Relaxed structures from a DFT study of a Si vacancy near the interface of HfO2 on Si(001)

They can include metastable forms and reference structures, such as a clean host or a free molecule. Learned potentials proposed many of the starting structures, and made any amorphous part.

A periodic cell (H4Hf39O90Si103, charge -1, net moment 1 μB), relaxed in r2SCAN:
236
Lattice="10.8885 0 0 0 10.8885 0 -0.3885 -0.5417 31.6355" pbc="T T T"
O 1.274 9.303 0.148
O 1.157 4.111 0.265
Si 7.606 8.357 0.381
Si 0.135 10.464 0.39
Si 5.325 10.685 0.414
Si 2.388 3.055 0.527
Si 10.85 5.168 0.646
Si 7.404 3.156 0.73
Si 5.796 4.958 0.717
Si 2.351 8.19 0.682
Si 1.209 1.292 1.664
Si 9.289 9.462 1.679
Si 6.493 1.311 1.831
Si 9.268 4.007 1.907
Si 3.939 4.091 1.922
Si 6.656 6.774 1.894
Si 3.886 9.478 1.865
Si 1.108 6.719 1.974
Si 7.967 -0.048 3.102
Si 10.684 2.575 3.128
Si 2.506 -0.013 3.166
Si 5.233 8.098 3.221
Si 10.581 8.126 3.191
Si 5.17 2.632 3.273
Si 2.546 5.412 3.278
Si 8.007 5.441 3.288
Si 9.307 1.278 4.53
Si 1.139 3.983 4.524
Si 1.106 9.496 4.512
Si 6.613 9.49 4.522
Si 3.82 1.291 4.616
Si 6.578 4.035 4.568
Si 3.865 6.779 4.625
Si 9.332 6.779 4.645
Si 5.228 -0.069 5.907
Si 10.642 -0.069 5.918
Si 2.465 2.657 5.949
Si 7.95 2.656 5.899
Si 10.701 5.367 5.917
Si 2.461 8.139 5.917
Si 7.929 8.136 5.939
Si 5.216 5.383 5.954
Si 1.101 1.294 7.292
Si 6.571 1.301 7.276
Si 3.836 4.017 7.307
Si 9.31 4.021 7.26
Si 1.141 6.738 7.297
Si 6.578 6.765 7.292
Si 3.848 9.475 7.267
Si 9.29 9.472 7.311
Si 2.483 -0.066 8.626
Si 10.639 2.666 8.643
Si 7.955 5.392 8.616
Si 5.188 8.109 8.636
Si 7.906 -0.063 8.659
Si 5.206 2.649 8.656
Si 2.486 5.381 8.678
Si 10.643 8.085 8.655
Si 3.817 1.281 10.014
Si 9.254 1.327 9.993
Si 1.1 4.014 10.031
Si 6.58 4.058 9.972
Si 9.286 6.723 10.033
Si 3.858 6.752 10.018
Si 1.137 9.448 9.989
Si 6.526 9.461 10.026
Si 10.635 -0.057 11.284
Si 5.149 -0.081 11.4
Si 2.469 2.643 11.381
Si 7.916 2.718 11.35
Si 5.232 5.394 11.359
Si 10.644 5.37 11.42
Si 7.861 8.047 11.367
Si 2.485 8.086 11.374
Si 9.271 9.448 12.587
Si 1.056 1.275 12.703
Si 6.485 1.399 12.655
Si 3.869 4.03 12.687
Si 9.263 4.026 12.8
Si 1.199 6.683 12.759
Si 6.54 6.7 12.833
Si 3.809 9.411 12.799
Si 7.905 0.011 13.808
Si 10.623 8.085 13.929
Si 2.408 -0.061 14.084
Si 5.133 2.699 14.134
Si 10.704 2.706 14.113
Si 2.576 5.296 14.154
Si 7.889 5.327 14.239
Si 5.124 8.015 14.207
Si 6.539 9.626 15.167
Si 9.203 1.295 15.255
Si 3.407 1.642 15.377
Si 9.416 6.719 15.397
Si 1.076 9.349 15.385
Si 1.404 3.768 15.541
Si 6.465 3.969 15.669
Si 3.877 6.576 15.736
Si 8.077 8.369 16.374
Si 10.322 10.588 16.491
Si 0.347 5.705 16.601
Si 1.92 7.529 16.628
O 4.118 0.811 16.66
Si 7.666 2.263 16.756
Si 5.526 -0.013 16.88
O 9.146 9.513 17.168
O 7.012 7.664 17.334
O 6.669 1.066 17.378
Si 5.083 5.062 17.354
H 8.393 2.833 17.921
O 10.635 0.414 17.963
H 2.046 7.96 18.046
O 4.149 3.966 18.129
O 5.157 9.803 18.071
O -0.019 5.386 18.155
O 5.886 5.807 18.619
Hf 6.036 7.977 19.033
Hf 9.225 10.238 19.24
O 7.759 8.992 19.421
Hf 0.937 1.353 19.473
O 1.758 10.329 19.506
O 3.967 7.931 19.599
O 10.616 2.878 19.682
Hf 3.771 10.055 19.702
O 8.153 0.921 19.915
O 4.401 1.146 19.858
Hf 10.187 4.907 19.922
O 8.665 6.22 19.87
O 6.104 3.064 20.146
Hf 4.072 3.322 20.079
O 10.183 8.838 20.27
O 2.573 4.686 20.494
Hf 6.925 5.035 20.49
O 8.595 3.839 20.668
O 5.531 9.817 20.696
O 10.597 0.46 20.758
Hf 6.292 0.997 20.778
O 2.185 2.127 20.833
O 6.599 7.201 20.832
O 4.905 5.131 21.079
Hf 3.401 6.662 21.133
Hf 8.476 7.906 21.202
Hf 9.254 2.08 21.375
O 0.41 5.31 21.523
Hf 0.924 9.587 21.474
O 1.575 7.683 21.58
O 2.981 10.168 21.623
O 7.721 9.9 21.896
O 7.396 1.994 22.214
Hf 1.771 3.86 22.233
O 4.069 2.949 22.26
O 9.189 6.359 22.437
O 4.457 7.736 22.353
O -0.136 2.845 22.506
O 6.965 4.947 22.539
O 5.33 0.563 22.66
Hf 3.311 0.929 22.732
Hf 5.789 9.128 22.742
O 10.213 8.735 22.801
O 3.097 5.487 22.944
Hf 0.211 6.772 22.998
Hf 5.06 4.543 23.222
O 1.076 -0.27 23.284
O 7.495 7.994 23.298
O 9.29 0.806 23.395
O 2.077 2.266 23.599
Hf 8.69 9.791 23.728
Hf 7.89 6.034 24.036
Hf 0.265 1.508 24.066
Hf 6.85 1.526 24.111
O 0.924 5.067 24.056
O 1.683 7.76 24.341
O 6.02 3.272 24.445
O 6.745 10.392 24.418
O 3.366 -0.197 24.468
O 5.776 6.022 24.526
O 9.997 6.683 24.848
O 5.034 8.627 24.762
Hf 2.676 6.032 24.951
O 3.703 4.265 25.092
O 8.61 4.44 25.231
Hf 1.708 9.615 25.245
O 0.317 2.891 25.522
O 5.199 1.352 25.616
O 8.908 9.636 25.719
O 0.794 0.445 25.786
O 8.06 1.534 25.783
Hf -0.302 4.833 25.769
O 7.713 7.054 25.875
Hf 4.831 10.298 25.897
Hf 5.735 7.284 26.097
Hf 4.457 3.029 26.395
O 3.72 6.873 26.49
O 1.476 5.696 26.558
Hf 9.472 7.793 26.579
O 0.4 8.758 26.713
O 3.098 9.534 26.771
Hf 7.868 3.306 26.863
O 6.008 4.207 26.915
O 6.28 9.223 27.062
Hf 8.064 -0.126 27.328
Hf 0.543 1.853 27.347
O 2.579 2.71 27.334
O 9.849 3.409 27.356
O 9.963 6.018 27.523
O 9.878 0.525 27.858
O 4.556 0.33 27.951
O 7.153 1.708 28.037
Hf 2.424 6.703 28.134
O 6.17 6.745 28.114
O 8.963 8.923 28.223
O 1.487 0.251 28.552
O 3.751 5.296 28.655
Hf -0.02 9.749 28.69
O 4.794 2.959 28.782
O 7.892 4.333 28.752
Hf 3.163 9.963 28.807
Hf 5.926 4.905 28.895
Hf 10.177 4.65 29.023
O 1.675 8.493 28.997
O 0.604 3 29.083
Hf 2.582 3.633 29.149
O 6.978 -0.446 29.215
O 1.283 5.391 29.195
O 4.368 8.402 29.193
Hf 6.359 8.486 29.184
Hf 5.694 1.175 29.292
O 7.466 7.336 30.488
O 10.225 10.267 30.506
O 4.415 -0.065 30.617
O 2.795 2.436 30.743
O 5.361 4.865 30.798
H 7.227 2.281 30.881
O 9.794 5.135 30.904
H 2.619 6.968 31.166
O 6.05 8.99 31.563

A periodic cell (H4Hf39O90Si103, charge -1, net moment 1 μB), relaxed in r2SCAN:
236
Lattice="10.8885 0 0 0 10.8885 0 -0.3885 -0.5417 31.6355" pbc="T T T"
O 6.508 9.604 0.04
O 1.339 9.356 0.167
O 1.17 4.143 0.313
Si 7.643 8.41 0.401
Si 0.162 10.483 0.378
Si 2.403 3.087 0.543
Si 5.382 10.749 0.456
Si 10.859 5.206 0.648
Si 7.447 3.199 0.745
Si 5.832 4.996 0.714
Si 2.405 8.232 0.691
Si 1.225 1.325 1.667
Si 9.334 9.498 1.702
Si 6.538 1.372 1.874
Si 3.973 4.13 1.924
Si 9.291 4.055 1.934
Si 6.689 6.814 1.901
Si 3.927 9.529 1.881
Si 1.136 6.766 1.966
Si 8.015 0.003 3.118
Si 10.715 2.619 3.136
Si 2.534 0.032 3.173
Si 5.27 8.144 3.228
Si 10.625 8.171 3.204
Si 5.207 2.69 3.294
Si 2.579 5.461 3.269
Si 8.034 5.492 3.304
Si 9.344 1.33 4.546
Si 1.174 4.036 4.521
Si 1.143 9.544 4.526
Si 6.651 9.54 4.524
Si 3.853 1.34 4.622
Si 6.61 4.092 4.588
Si 3.895 6.83 4.625
Si 9.367 6.83 4.655
Si 5.268 -0.019 5.913
Si 10.68 -0.015 5.928
Si 2.499 2.716 5.946
Si 7.985 2.71 5.912
Si 10.738 5.418 5.923
Si 2.499 8.189 5.926
Si 7.966 8.193 5.942
Si 5.246 5.443 5.961
Si 1.137 1.358 7.291
Si 6.61 1.354 7.287
Si 3.867 4.076 7.308
Si 9.344 4.079 7.269
Si 1.174 6.793 7.305
Si 6.609 6.829 7.293
Si 3.886 9.529 7.274
Si 9.322 9.529 7.314
Si 2.52 0.003 8.619
Si 7.985 5.458 8.613
Si 5.225 8.165 8.649
Si 7.952 -0.005 8.674
Si 5.236 2.709 8.652
Si 10.68 2.726 8.65
Si 2.522 5.436 8.685
Si 10.674 8.148 8.657
Si 3.85 1.347 10.012
Si 9.315 1.379 10.008
Si 1.142 4.069 10.041
Si 6.607 4.122 9.958
Si 3.897 6.8 10.029
Si 9.317 6.786 10.032
Si 1.168 9.526 9.975
Si 6.566 9.52 10.033
Si 10.705 0.01 11.323
Si 7.95 2.783 11.321
Si 2.513 8.169 11.347
Si 5.182 -0.009 11.396
Si 2.506 2.7 11.401
Si 5.265 5.432 11.379
Si 10.683 5.434 11.415
Si 7.9 8.113 11.38
Si 6.523 1.477 12.633
Si 9.31 9.523 12.597
Si 3.899 4.067 12.724
Si 1.204 6.798 12.732
Si 1.143 1.332 12.771
Si 9.279 4.098 12.768
Si 6.57 6.759 12.829
Si 3.842 9.478 12.776
Si 7.936 0.094 13.808
Si 10.647 8.17 13.97
Si 10.66 2.717 14.111
Si 2.644 5.458 14.12
Si 2.47 -0.05 14.173
Si 5.22 2.768 14.178
Si 7.927 5.385 14.229
Si 5.139 8.09 14.186
Si 6.578 9.673 15.117
Si 9.187 1.345 15.323
Si 1.115 4.198 15.333
Si 9.396 6.804 15.407
Si 3.942 1.25 15.457
Si 1.076 9.417 15.457
Si 6.534 4.08 15.682
Si 3.908 6.705 15.75
Si 8.04 8.439 16.442
Si 10.298 -0.255 16.574
Si 0.286 5.884 16.746
Si 1.946 7.623 16.702
Si 5.487 0.057 16.797
Si 7.649 2.342 16.812
O 9.127 9.539 17.171
O 6.58 1.169 17.328
Si 5.168 5.226 17.322
O 6.856 7.812 17.286
O 10.574 0.43 18.029
H 8.368 2.859 17.999
O 4.192 4.136 17.954
O 4.937 9.968 17.963
H 2.092 8.053 18.109
O -0.066 5.378 18.215
O 2.516 2.186 18.46
O 5.955 5.897 18.601
Hf 6.025 8.04 19.14
Hf 1.07 1.397 19.419
O 7.802 8.934 19.396
Hf 9.245 10.252 19.365
O 1.671 10.253 19.538
O 3.941 7.909 19.573
Hf 3.843 3.161 19.745
Hf 3.672 10.016 19.747
O 10.591 2.818 19.799
O 8.068 0.913 19.876
O 8.605 6.143 19.856
O 5.96 3.027 20.003
Hf 10.127 4.823 20.006
O 4.302 1.057 20.058
O 10.195 8.71 20.236
O 2.512 4.497 20.459
Hf 6.846 4.976 20.469
O 8.514 3.759 20.648
O 5.554 9.75 20.594
O 10.452 0.324 20.835
Hf 6.234 1.06 20.764
O 6.588 7.202 20.87
O 4.867 5.173 21.058
Hf 3.377 6.613 21.137
O 1.993 1.864 21.157
Hf 8.518 7.826 21.198
Hf 9.262 2 21.392
O 0.419 5.225 21.539
Hf 0.864 9.55 21.47
O 1.533 7.62 21.572
O 2.934 10.074 21.661
O 7.774 9.805 21.851
O 7.354 1.99 22.192
O 4 2.92 22.193
Hf 1.763 3.732 22.25
O 4.409 7.735 22.312
O 9.18 6.238 22.411
O 6.924 4.875 22.513
O 5.324 0.49 22.633
O -0.184 2.801 22.587
Hf 3.293 0.932 22.652
Hf 5.814 9.068 22.672
O 10.159 8.617 22.761
O 3.057 5.451 22.915
Hf 0.207 6.697 22.983
Hf 5.003 4.477 23.151
O 7.496 7.924 23.302
O 0.949 -0.394 23.357
O 9.211 0.789 23.434
O 2.091 2.176 23.717
Hf 8.696 9.738 23.705
Hf 7.853 5.964 24.006
Hf 0.249 1.444 24.093
Hf 6.855 1.462 24.086
O 0.906 4.999 24.07
O 1.65 7.693 24.342
O 5.936 3.187 24.408
O 6.759 10.326 24.357
O 3.32 -0.271 24.452
O 5.737 5.954 24.496
O 5.042 8.567 24.714
O 9.965 6.62 24.836
Hf 2.647 5.971 24.928
O 3.662 4.209 25.04
O 8.572 4.373 25.22
Hf 1.68 9.571 25.207
O 0.272 2.827 25.548
O 5.221 1.264 25.603
O 8.905 9.582 25.705
O 0.787 0.387 25.83
O 8.029 1.485 25.797
Hf 10.548 4.773 25.752
Hf 4.797 10.228 25.837
O 7.681 6.97 25.87
Hf 5.706 7.222 26.056
Hf 4.441 2.964 26.302
O 1.444 5.618 26.542
O 3.691 6.81 26.477
Hf 9.436 7.738 26.555
O 0.379 8.681 26.737
O 3.094 9.451 26.765
Hf 7.838 3.265 26.867
O 5.958 4.143 26.896
O 6.271 9.185 27.027
Hf 8.037 -0.151 27.302
O 2.574 2.665 27.319
Hf 0.524 1.801 27.358
O 9.811 3.354 27.378
O 9.943 5.965 27.514
O 4.521 0.31 27.93
O 9.859 0.463 27.861
O 7.148 1.689 28.048
Hf 2.343 6.637 28.086
O 6.127 6.709 28.099
O 8.922 8.859 28.215
O 1.469 0.192 28.571
O 7.848 4.32 28.747
O 3.705 5.284 28.672
Hf -0.039 9.686 28.661
O 4.769 2.941 28.829
Hf 3.153 9.9 28.75
Hf 5.875 4.868 28.871
Hf 10.146 4.606 29.014
O 1.685 8.425 28.994
O 0.591 2.956 29.092
Hf 2.572 3.595 29.124
Hf 6.42 8.462 29.126
O 6.975 -0.465 29.188
O 1.241 5.344 29.193
Hf 5.656 1.142 29.262
O 4.458 8.489 29.297
O 7.497 7.385 30.519
O 10.213 10.218 30.5
O 4.484 0.026 30.694
O 2.786 2.45 30.762
O 5.383 4.901 30.803
H 7.302 2.303 30.918
O 9.781 5.123 30.908
H 2.676 6.998 31.187

A periodic cell (H4Hf39O90Si103), relaxed in r2SCAN:
236
Lattice="10.8885 0 0 0 10.8885 0 -0.3885 -0.5417 31.6355" pbc="T T T"
O 1.283 9.299 0.149
O 1.165 4.105 0.268
Si 7.61 8.351 0.375
Si 0.142 10.458 0.394
Si 5.33 10.682 0.414
Si 2.396 3.049 0.525
Si 10.857 5.161 0.649
Si 7.413 3.15 0.729
Si 5.803 4.95 0.716
Si 2.36 8.184 0.68
Si 1.22 1.284 1.667
Si 9.297 9.451 1.678
Si 6.503 1.305 1.831
Si 9.277 3.996 1.909
Si 3.949 4.08 1.922
Si 6.667 6.766 1.892
Si 3.895 9.47 1.866
Si 1.119 6.712 1.974
Si 10.695 2.565 3.129
Si 7.977 10.831 3.1
Si 2.518 -0.022 3.169
Si 5.245 8.089 3.22
Si 10.592 8.117 3.19
Si 5.182 2.623 3.275
Si 2.557 5.402 3.275
Si 8.018 5.433 3.287
Si 9.32 1.266 4.529
Si 1.154 3.972 4.523
Si 1.119 9.484 4.513
Si 6.627 9.479 4.519
Si 3.836 1.279 4.62
Si 6.592 4.025 4.568
Si 3.878 6.767 4.623
Si 9.347 6.768 4.646
Si 5.246 -0.082 5.91
Si 10.656 -0.08 5.918
Si 7.964 2.644 5.899
Si 10.718 5.354 5.917
Si 2.475 8.126 5.916
Si 7.943 8.126 5.938
Si 2.478 2.648 5.951
Si 5.229 5.372 5.954
Si 1.113 1.283 7.293
Si 6.592 1.288 7.28
Si 3.852 4.007 7.311
Si 9.327 4.008 7.259
Si 1.158 6.723 7.298
Si 6.59 6.755 7.29
Si 3.864 9.461 7.267
Si 9.305 9.46 7.31
Si 2.498 -0.078 8.622
Si 10.654 2.653 8.649
Si 7.972 5.381 8.606
Si 5.203 8.096 8.64
Si 7.931 -0.074 8.667
Si 5.223 2.636 8.656
Si 2.503 5.368 8.686
Si 10.659 8.072 8.651
Si 3.833 1.266 10.01
Si 9.287 1.305 10.011
Si 1.121 3.992 10.039
Si 6.607 4.043 9.961
Si 3.88 6.735 10.029
Si 9.304 6.707 10.025
Si 1.157 9.432 9.983
Si 6.547 9.446 10.025
Si 10.679 -0.081 11.304
Si 7.934 2.704 11.349
Si 5.163 -0.094 11.395
Si 2.486 2.619 11.392
Si 5.264 5.369 11.358
Si 10.659 5.353 11.416
Si 7.884 8.032 11.363
Si 2.5 8.08 11.378
Si 6.49 1.393 12.649
Si 9.29 9.434 12.589
Si 1.11 1.233 12.744
Si 3.899 4.003 12.686
Si 9.271 4.022 12.798
Si 1.188 6.69 12.755
Si 6.564 6.686 12.825
Si 3.833 9.399 12.803
Si 7.907 -0.006 13.792
Si 10.624 8.075 13.962
Si 10.677 2.645 14.102
Si 2.631 5.326 14.118
Si 2.462 -0.111 14.153
Si 5.175 2.693 14.159
Si 7.907 5.324 14.243
Si 5.151 8.003 14.196
Si 6.545 9.623 15.152
Si 9.17 1.268 15.275
Si 1.409 3.776 15.419
Si 9.434 6.684 15.43
Si 1.079 9.328 15.425
Si 3.626 1.463 15.501
Si 6.482 4.002 15.679
Si 3.899 6.589 15.737
O 2.422 2.55 16.038
Si 8.065 8.364 16.408
Si 10.314 10.58 16.514
Si 5.358 0.105 16.739
Si 0.396 5.656 16.668
Si 1.94 7.506 16.654
Si 7.623 2.269 16.764
O 9.145 9.5 17.184
O 6.53 1.129 17.322
O 6.93 7.727 17.329
Si 5.085 5.085 17.367
O 4.914 9.939 17.929
O 10.605 0.432 17.97
H 8.353 2.781 17.951
O 4.139 3.996 18.128
H 2.052 7.904 18.079
O 0.02 5.351 18.207
O 5.878 5.838 18.623
Hf 5.999 8.012 19.068
Hf 9.204 10.248 19.26
O 7.744 8.997 19.405
Hf 0.903 1.363 19.5
O 1.715 10.336 19.491
O 3.94 7.949 19.584
O 10.571 2.88 19.672
Hf 3.725 10.076 19.68
O 4.356 1.173 19.829
O 8.118 0.935 19.903
O 8.645 6.219 19.856
Hf 10.158 4.905 19.968
O 6.081 3.079 20.129
Hf 4.042 3.343 20.088
O 10.165 8.838 20.272
O 2.55 4.702 20.499
Hf 6.904 5.041 20.494
O 5.529 9.822 20.605
O 8.569 3.842 20.699
O 10.563 0.461 20.773
Hf 6.253 1.023 20.752
O 2.153 2.151 20.834
O 6.582 7.212 20.825
O 4.885 5.143 21.076
Hf 3.377 6.675 21.137
Hf 8.467 7.911 21.208
Hf 9.219 2.073 21.396
O 0.397 5.314 21.543
Hf 0.902 9.588 21.483
O 1.557 7.688 21.581
O 2.951 10.184 21.611
O 7.717 9.889 21.875
O 7.353 1.991 22.207
O 4.054 2.95 22.257
Hf 1.756 3.87 22.251
O 4.439 7.767 22.332
O 9.174 6.362 22.428
O -0.157 2.849 22.502
O 6.944 4.958 22.539
O 5.301 0.532 22.621
Hf 3.285 0.922 22.745
Hf 5.78 9.145 22.728
O 10.199 8.74 22.802
O 3.086 5.505 22.945
Hf 0.198 6.779 23.012
Hf 5.043 4.55 23.229
O 1.058 -0.258 23.284
O 7.482 8 23.293
O 9.263 0.819 23.386
O 2.057 2.273 23.603
Hf 8.672 9.797 23.729
Hf 7.876 6.039 24.039
Hf 0.244 1.517 24.071
Hf 6.837 1.532 24.118
O 0.915 5.072 24.063
O 1.668 7.766 24.342
O 6 3.276 24.445
O 6.735 10.399 24.391
O 3.348 -0.195 24.469
O 5.762 6.031 24.524
O 5.03 8.64 24.749
O 9.981 6.688 24.848
Hf 2.664 6.04 24.961
O 3.689 4.273 25.091
O 8.597 4.447 25.23
Hf 1.687 9.619 25.256
O 0.302 2.898 25.523
O 5.186 1.351 25.607
O 8.894 9.644 25.716
O 0.775 0.451 25.785
O 8.047 1.543 25.778
Hf -0.315 4.84 25.776
O 7.7 7.062 25.871
Hf 4.812 10.299 25.9
Hf 5.723 7.296 26.095
Hf 4.45 3.033 26.394
O 3.71 6.886 26.491
O 1.465 5.706 26.562
Hf 9.457 7.799 26.585
O 0.384 8.764 26.715
O 3.083 9.541 26.773
Hf 7.859 3.315 26.871
O 6 4.213 26.912
O 6.266 9.232 27.055
Hf 8.054 -0.118 27.333
O 2.569 2.718 27.332
Hf 0.534 1.86 27.352
O 9.842 3.418 27.359
O 9.95 6.026 27.524
O 9.866 0.533 27.862
O 4.542 0.337 27.951
O 7.141 1.714 28.034
Hf 2.416 6.71 28.142
O 6.161 6.753 28.11
O 8.948 8.931 28.223
O 1.476 0.257 28.551
O 3.744 5.303 28.658
Hf -0.03 9.757 28.694
O 4.785 2.965 28.774
O 7.882 4.339 28.753
Hf 3.154 9.969 28.815
Hf 5.916 4.913 28.894
Hf 10.171 4.657 29.028
O 1.666 8.501 28.999
O 0.598 3.006 29.086
Hf 2.576 3.638 29.15
O 6.966 -0.44 29.211
O 1.274 5.398 29.198
O 4.359 8.408 29.191
Hf 6.351 8.49 29.185
Hf 5.681 1.181 29.292
O 7.462 7.332 30.481
O 10.224 10.265 30.514
O 4.414 -0.065 30.622
O 2.797 2.433 30.738
O 5.358 4.859 30.799
H 7.234 2.272 30.88
O 9.793 5.129 30.913
H 2.63 6.965 31.162
O 6.054 8.987 31.56

A periodic cell (H4Hf39O90Si103), relaxed in r2SCAN:
236
Lattice="10.8885 0 0 0 10.8885 0 -0.3885 -0.5417 31.6355" pbc="T T T"
O 1.253 9.313 0.163
O 1.122 4.114 0.295
Si 7.59 8.383 0.406
Si 0.117 10.481 0.384
Si 5.312 10.707 0.418
Si 2.366 3.075 0.546
Si 10.82 5.185 0.64
Si 5.78 4.978 0.716
Si 2.33 8.205 0.702
Si 7.377 3.171 0.756
Si 1.18 1.312 1.678
Si 9.269 9.493 1.696
Si 6.453 1.335 1.86
Si 9.235 4.038 1.922
Si 3.913 4.123 1.936
Si 6.624 6.797 1.908
Si 3.859 9.509 1.877
Si 1.069 6.74 1.984
Si 7.933 -0.024 3.12
Si 10.649 2.6 3.139
Si 2.472 0.01 3.186
Si 5.197 8.122 3.235
Si 10.548 8.15 3.208
Si 5.13 2.66 3.298
Si 2.507 5.437 3.29
Si 7.967 5.465 3.307
Si 9.265 1.31 4.546
Si 1.097 4.013 4.541
Si 1.067 9.521 4.534
Si 6.573 9.515 4.54
Si 3.775 1.32 4.646
Si 6.536 4.063 4.593
Si 3.82 6.81 4.639
Si 9.288 6.809 4.666
Si 5.188 -0.046 5.935
Si 10.594 -0.04 5.935
Si 7.903 2.681 5.924
Si 10.654 5.395 5.941
Si 2.417 8.165 5.941
Si 2.41 2.691 5.977
Si 5.165 5.413 5.974
Si 7.882 8.163 5.964
Si 1.033 1.331 7.318
Si 6.527 1.328 7.31
Si 3.782 4.056 7.336
Si 9.253 4.053 7.285
Si 1.091 6.77 7.324
Si 6.517 6.8 7.317
Si 3.798 9.503 7.297
Si 9.235 9.509 7.333
Si 2.43 -0.019 8.639
Si 7.885 5.417 8.637
Si 7.86 -0.035 8.706
Si 5.145 2.675 8.681
Si 10.563 2.695 8.686
Si 2.431 5.417 8.717
Si 5.13 8.134 8.68
Si 10.589 8.126 8.675
Si 3.756 1.314 10.046
Si 6.506 4.085 10
Si 9.217 6.761 10.034
Si 1.081 9.507 9.999
Si 9.188 1.358 10.068
Si 1.048 4.031 10.057
Si 3.805 6.776 10.079
Si 6.46 9.501 10.066
Si 10.621 -0.006 11.349
Si 2.41 2.675 11.432
Si 7.778 2.722 11.417
Si 5.16 5.379 11.429
Si 10.572 5.396 11.409
Si 7.796 8.076 11.388
Si 2.438 8.177 11.391
Si 5.076 -0.036 11.452
Si 9.19 9.517 12.581
Si 1.081 6.787 12.697
Si 1.073 1.3 12.812
Si 6.285 1.476 12.793
Si 3.794 4.008 12.798
Si 9.145 4.089 12.773
Si 6.465 6.728 12.85
Si 3.737 9.492 12.874
Si 7.808 0.067 13.803
Si 10.524 8.139 13.924
Si 10.545 2.685 14.098
Si 2.546 5.474 14.106
Si 5.055 8.048 14.224
Si 2.393 -0.02 14.296
Si 7.796 5.339 14.261
Si 4.898 2.684 14.438
Si 6.503 9.63 15.142
Si 0.888 4.317 15.2
Si 9.078 1.315 15.302
Si 9.31 6.767 15.361
Si 0.978 9.36 15.38
Si 6.406 4.015 15.718
Si 3.823 6.644 15.794
Si 3.448 1.196 16.113
Si 8.002 8.403 16.407
Si 10.245 10.593 16.48
Si 0.223 5.947 16.704
Si 1.885 7.645 16.689
Si 5.425 0.003 16.818
Si 7.571 2.299 16.821
O 9.088 9.511 17.141
O 6.905 7.697 17.306
O 6.534 1.111 17.354
O 2.408 1.532 17.364
Si 5.089 5.106 17.4
O 10.582 0.383 17.931
H 8.321 2.823 17.987
O 5.063 9.814 17.998
O 4.161 3.979 18.097
H 1.994 8.076 18.102
O -0.049 5.423 18.18
O 5.902 5.829 18.641
Hf 1.177 1.374 19.142
Hf 6.058 7.992 19.108
Hf 9.307 10.213 19.276
O 7.837 8.922 19.397
O 1.785 10.301 19.449
O -0.165 2.814 19.577
O 3.982 7.909 19.584
Hf 3.783 10.04 19.693
O 8.168 0.876 19.837
O 4.458 1.107 19.823
O 8.693 6.133 19.869
Hf 10.224 4.807 19.95
O 6.142 3.03 20.105
Hf 4.097 3.289 20.062
O 10.25 8.742 20.243
O 2.624 4.683 20.459
Hf 6.976 4.978 20.498
O -0.238 0.398 20.645
O 8.648 3.739 20.63
O 5.598 9.755 20.625
Hf 6.343 0.973 20.739
O 2.237 2.128 20.712
O 6.649 7.168 20.853
O 4.953 5.092 21.075
Hf 3.419 6.638 21.131
Hf 8.549 7.851 21.187
Hf 9.365 1.972 21.301
Hf 0.939 9.601 21.428
O 0.463 5.265 21.511
O 1.618 7.668 21.564
O 3.005 10.155 21.593
O 7.801 9.841 21.855
O 7.481 1.92 22.164
O 4.101 2.907 22.223
Hf 1.819 3.802 22.182
O 4.494 7.718 22.333
O -0.073 2.79 22.449
O 9.247 6.306 22.424
O 7.025 4.896 22.525
O 5.38 0.508 22.612
Hf 3.364 0.88 22.727
Hf 5.858 9.076 22.708
O 10.258 8.695 22.776
O 3.134 5.447 22.925
Hf 0.272 6.745 22.979
Hf 5.104 4.504 23.202
O 1.115 -0.308 23.27
O 7.554 7.955 23.292
O 9.356 0.758 23.363
O 2.123 2.226 23.563
Hf 8.745 9.749 23.708
Hf 0.312 1.473 24.044
O 0.961 5.029 24.043
Hf 7.941 5.997 24.022
Hf 6.915 1.49 24.064
O 1.728 7.713 24.335
O 3.41 -0.245 24.445
O 6.081 3.228 24.396
O 6.797 10.357 24.377
O 5.816 5.982 24.502
O 5.094 8.591 24.736
O 10.037 6.653 24.834
Hf 2.712 5.975 24.934
O 3.748 4.21 25.071
O 8.647 4.404 25.213
Hf 1.744 9.574 25.227
O 0.354 2.854 25.503
O 5.235 1.317 25.575
Hf -0.267 4.796 25.748
O 8.949 9.598 25.703
O 0.841 0.412 25.769
O 8.102 1.496 25.756
O 7.749 7.008 25.868
Hf 4.881 10.261 25.866
Hf 5.77 7.242 26.074
Hf 4.479 2.972 26.385
O 1.511 5.643 26.545
O 3.753 6.832 26.473
Hf 9.509 7.757 26.564
O 0.44 8.723 26.707
O 3.145 9.496 26.749
Hf 7.894 3.269 26.837
O 6.024 4.158 26.901
O 6.323 9.191 27.041
Hf 8.101 -0.159 27.305
Hf 0.573 1.819 27.33
O 2.608 2.673 27.329
O 9.875 3.37 27.339
O 10 5.981 27.509
O 9.914 0.485 27.839
O 4.589 0.31 27.921
O 7.182 1.673 28.009
Hf 2.437 6.662 28.108
O 6.2 6.709 28.104
O 8.996 8.886 28.212
O 1.517 0.217 28.544
O 3.771 5.268 28.646
O 7.913 4.299 28.733
Hf 0.01 9.716 28.686
O 4.817 2.928 28.796
Hf 3.197 9.932 28.773
Hf 5.945 4.867 28.88
Hf 10.193 4.613 29.005
O 1.715 8.459 28.989
O 0.627 2.968 29.07
Hf 2.601 3.607 29.142
O 7.012 -0.476 29.203
O 1.304 5.358 29.19
O 4.425 8.406 29.206
Hf 6.404 8.458 29.157
Hf 5.726 1.14 29.268
O 7.473 7.354 30.524
O 10.228 10.269 30.495
O 4.432 -0.05 30.615
O 2.785 2.456 30.774
O 5.38 4.865 30.793
H 7.212 2.28 30.914
O 9.788 5.128 30.884
H 2.607 6.972 31.199
O 6.048 9.017 31.612
